Relaxed crystal structures

PdAuTl2 (P-3m1), relaxed in r2SCAN:
{"group": "P-3m1", "cell": {"a": 4.415, "c": 5.476}, "sites": [["Pd", "1a", 0, 0, 0], ["Au", "1b", 0, 0, 0.5], ["Tl", "2d", "1/3", "2/3", 0.231]]}

LiPdBi2 (P-3m1), relaxed in r2SCAN:
{"group": "P-3m1", "cell": {"a": 4.395, "c": 5.583}, "sites": [["Li", "1a", 0, 0, 0], ["Pd", "1b", 0, 0, 0.5], ["Bi", "2d", "1/3", "2/3", 0.2824]]}
